Relaxed structures from a DFT study of the aqueous equilibrium [Ni(H2O)6]²⁺ + H2P2O7²⁻ ⇌ [Ni(H2P2O7)(H2O)5] + H2O; ligand, in any protonation state: pyrophosphate

They can include metastable forms and fragments. Learned potentials proposed many of the starting structures.

A dissolved species (12 H, 1 Ni, 12 O and 2 P atoms, triplet), relaxed in B3LYP-D4 in a continuum of water:
27
pbc="F F F"
Ni -0.934 -0.278 0.808
O 0.211 -0.903 -0.78
P 0.257 -0.209 -2.12
O -1.009 0.373 -2.642
O 0.832 -1.206 -3.225
O 1.377 0.951 -2.035
P 2.611 1.151 -0.982
O 3.237 -0.322 -0.852
O 2.021 1.564 0.34
O 3.609 2.02 -1.649
O -2.137 0.223 2.449
O 0.838 -0.311 1.927
O -0.624 1.775 0.519
O -2.601 -0.199 -0.466
O -1.304 -2.283 1.306
H 1.671 -1.638 -2.986
H 2.691 -0.932 -0.323
H -2.015 -0.354 3.22
H -1.973 1.124 2.773
H 1.433 0.336 1.468
H 0.735 0.023 2.832
H -1.04 2.121 -0.286
H 0.356 1.893 0.397
H -2.239 0.065 -1.348
H -3.235 0.494 -0.22
H -2.142 -2.607 0.939
H -0.624 -2.87 0.936

A dissolved species (10 H, 1 Ni, 11 O and 2 P atoms, triplet), relaxed in B3LYP-D4 in a continuum of water:
24
pbc="F F F"
Ni -0.737 -0.632 0.191
O -0.063 0.096 -1.634
P 0.476 1.503 -1.697
O -0.422 2.608 -1.255
O 1.033 1.708 -3.171
O 1.838 1.534 -0.804
P 2.081 0.611 0.512
O 3.046 1.52 1.385
O 0.736 0.446 1.182
O 2.812 -0.632 0.136
O -2.053 1.006 0.317
O -1.41 -1.318 2.049
O 0.578 -2.259 -0.057
O -2.241 -1.724 -0.771
H 1.22 2.631 -3.414
H 2.654 2.353 1.7
H -2.157 1.32 1.229
H -1.622 1.749 -0.173
H -0.699 -1.349 2.71
H -1.788 -2.213 2.036
H 0.53 -2.888 0.68
H 1.489 -1.876 -0.017
H -3.137 -1.506 -0.467
H -2.162 -2.687 -0.666

A dissolved species (12 H, 1 Ni, 12 O and 2 P atoms, triplet), relaxed in B3LYP-D4 in a continuum of water:
27
pbc="F F F"
Ni -0.274 0.129 -1.357
O -1.019 0.337 0.55
P -0.35 1.153 1.628
O 0.25 2.458 1.232
O -1.378 1.425 2.818
O 0.8 0.243 2.302
P 0.895 -1.389 2.376
O 2.148 -1.55 3.358
O 1.363 -1.885 1.035
O -0.36 -1.928 2.961
O 0.004 2.208 -1.499
O -2.263 0.147 -2.009
O 1.745 -0.005 -0.818
O 0.253 -0.06 -3.382
O -0.318 -1.954 -1.105
H 0.111 2.513 -0.563
H -1.822 0.631 3.164
H 1.948 -1.371 4.292
H -0.776 2.675 -1.839
H -2.419 0.664 -2.816
H -2.855 0.526 -1.339
H 1.806 -0.665 -0.078
H 2.117 0.821 -0.472
H 0.251 -0.985 -3.679
H 1.155 0.257 -3.558
H 0.2 -2.116 -0.276
H -1.213 -2.28 -0.924

A dissolved species (12 H, 1 Ni, 12 O and 2 P atoms, triplet), relaxed in B3LYP-D4 in a continuum of water:
27
pbc="F F F"
Ni 0.969 0.153 0.858
O 0.435 1.012 -0.928
P -0.447 0.428 -1.999
O -0.253 -1.005 -2.379
O -0.352 1.32 -3.312
O -1.989 0.633 -1.545
P -3.017 -0.468 -0.904
O -2.857 -1.703 -1.911
O -2.479 -0.844 0.455
O -4.391 0.079 -1
O 0.108 -1.709 0.4
O 1.893 1.94 1.467
O 2.749 -0.489 -0.045
O 1.569 -0.667 2.694
O -0.813 0.799 1.727
H -0.348 2.281 -3.156
H -1.912 -1.805 -2.185
H -0.87 -1.597 0.509
H 0.205 -1.849 -0.562
H 2.402 2.361 0.755
H 1.243 2.608 1.739
H 3.546 -0.378 0.498
H 2.928 -0.006 -0.868
H 2.423 -0.339 3.021
H 1.658 -1.634 2.667
H -0.844 0.61 2.678
H -1.554 0.269 1.323

A dissolved species with 12 outer waters (34 H, 1 Ni, 23 O and 2 P atoms, triplet), relaxed in B3LYP-D4 in a continuum of water:
60
pbc="F F F"
Ni -0.193 -0.149 0.297
O 0.63 0.806 -1.376
P 1.172 2.221 -1.274
O 0.17 3.231 -0.775
O 1.851 2.658 -2.617
O 2.441 2.197 -0.288
P 2.63 1.141 0.949
O 3.489 1.961 1.964
O 1.232 0.881 1.483
O 3.384 -0.055 0.473
O -1.612 1.41 0.339
O -0.989 -0.93 2.063
O 1.204 -1.665 -0.013
O -1.604 -1.089 -0.917
H 1.209 2.633 -3.42
H 3.042 2.792 2.376
H -1.784 1.665 1.273
H -1.167 2.185 -0.068
H -0.279 -1 2.748
H -1.388 -1.835 1.993
H 1.084 -2.529 0.47
H 2.094 -1.3 0.207
H -2.438 -0.602 -0.844
H -1.844 -2.049 -0.853
O 1.129 -0.653 3.739
H 1.293 0.023 3.039
H 0.885 -0.148 4.529
O 0.114 2.493 -4.512
H -0.072 1.53 -4.434
H -0.63 2.931 -4.029
O 2.385 4.044 2.953
H 2.314 3.987 3.919
H 1.445 4.033 2.614
O -1.669 3.76 -2.812
H -1.096 3.612 -2.025
H -2.485 3.273 -2.622
O 0.051 -4.737 -1.65
H 0.177 -5.533 -2.189
H 0.468 -3.985 -2.15
O -2.285 -3.706 -0.812
H -3.061 -3.963 -1.333
H -1.508 -4.191 -1.195
O 0.741 -4.09 1.012
H -0.137 -3.988 1.439
H 0.541 -4.478 0.132
O -1.873 -3.472 1.842
H -2.5 -3.89 2.45
H -2.205 -3.641 0.926
O -1.667 1.72 3.053
H -1.568 0.748 3.011
H -2.491 1.88 3.536
O -0.089 3.957 1.929
H -0.565 3.205 2.329
H 0.029 3.712 0.983
O 1.218 -2.512 -2.654
H 0.712 -1.849 -3.167
H 1.26 -2.13 -1.746
O -0.166 -0.22 -3.753
H -1.106 -0.447 -3.678
H 0.074 0.146 -2.865

A dissolved species with 12 outer waters (36 H, 1 Ni, 24 O and 2 P atoms, triplet), relaxed in B3LYP-D4 in a continuum of water:
63
pbc="F F F"
Ni -0.095 -0.405 -1.235
O -1.035 -0.545 0.615
P -0.575 0.075 1.914
O -0.031 1.472 1.824
O -1.733 0.068 2.973
O 0.572 -0.876 2.528
P 0.879 -2.464 2.298
O 1.713 -2.802 3.586
O 1.711 -2.586 1.044
O -0.401 -3.242 2.331
O -0.142 1.694 -1.04
O -1.957 -0.634 -2.149
O 1.862 -0.363 -0.462
O 0.674 -0.196 -3.202
O 0.117 -2.495 -1.272
H -0.202 1.863 -0.076
H -2.143 -0.843 3.186
H 2.628 -2.359 3.66
H -0.908 2.161 -1.467
H -2.067 -0.042 -2.923
H -2.71 -0.46 -1.528
H 1.946 -1.14 0.14
H 2.129 0.424 0.082
H 0.747 -1.063 -3.632
H 1.606 0.162 -3.163
H 0.755 -2.71 -0.556
H -0.727 -2.889 -0.932
O 4.071 -1.735 3.731
H 4.347 -1.836 2.783
H 4.027 -0.779 3.886
O 2.565 1.807 0.998
H 1.658 1.823 1.38
H 2.539 2.436 0.249
O -1.997 -3.553 0.088
H -1.467 -3.44 0.913
H -2.685 -2.872 0.145
O -3.68 -0.269 -0.09
H -2.823 -0.436 0.359
H -3.768 0.716 -0.06
O 2.217 3.017 -1.545
H 1.307 2.642 -1.467
H 2.111 3.919 -1.882
O 3.157 0.697 -2.745
H 3.066 0.176 -1.922
H 2.954 1.613 -2.443
O -2.615 -2.295 3.523
H -3.373 -2.55 2.975
H -1.834 -2.762 3.126
O -1.53 1.078 -4.302
H -0.625 0.729 -4.139
H -1.709 0.966 -5.247
O 4.445 -2.301 1.103
H 4.63 -1.549 0.52
H 3.472 -2.447 1.024
O -2.008 3.398 1.837
H -1.257 2.759 1.86
H -1.612 4.245 1.584
O -2.13 2.901 -2.396
H -1.936 3.816 -2.652
H -1.998 2.354 -3.208
O -3.743 2.478 -0.133
H -3.256 2.641 -0.968
H -3.136 2.811 0.571
